Relaxed point defects in Nb2Ti3Sn3 (P63/mcm)

Each is one defect in a periodic cell, named by the atoms that it adds and removes. Nearby atoms may have rearranged, and its site needn't be the most stable one. Unless it was free, the lattice is the bulk crystal's, which may come from another functional.

One interstitial He atom (HeNb4Sn6Ti6, net moment 3.4 μB), relaxed in r2SCAN with the lattice free:
17
Lattice="-0.0003 0 -5.5556 -4.0895 -7.0852 -0.0003 -8.1791 0 -0.0006" pbc="T T T"
Ti -5.196 -5.167 -4.271
Ti -9.285 -1.95 -4.271
Ti -5.937 -0.015 -4.271
Sn -10.723 -4.44 -4.158
Sn -6.633 -2.676 -4.158
Sn -3.061 -0.015 -4.158
Nb -8.168 -4.739 -2.81
Nb -4.079 -2.377 -2.809
He -8.172 -0.015 -1.893
Sn -5.627 -4.418 -1.446
Sn -9.717 -2.699 -1.446
Sn -5.071 -0.015 -1.445
Ti -11.142 -5.167 -1.337
Ti -7.052 -1.949 -1.337
Ti -2.22 -0.015 -1.337
Nb -8.169 -4.739 -0.021
Nb -4.079 -2.377 -0.021
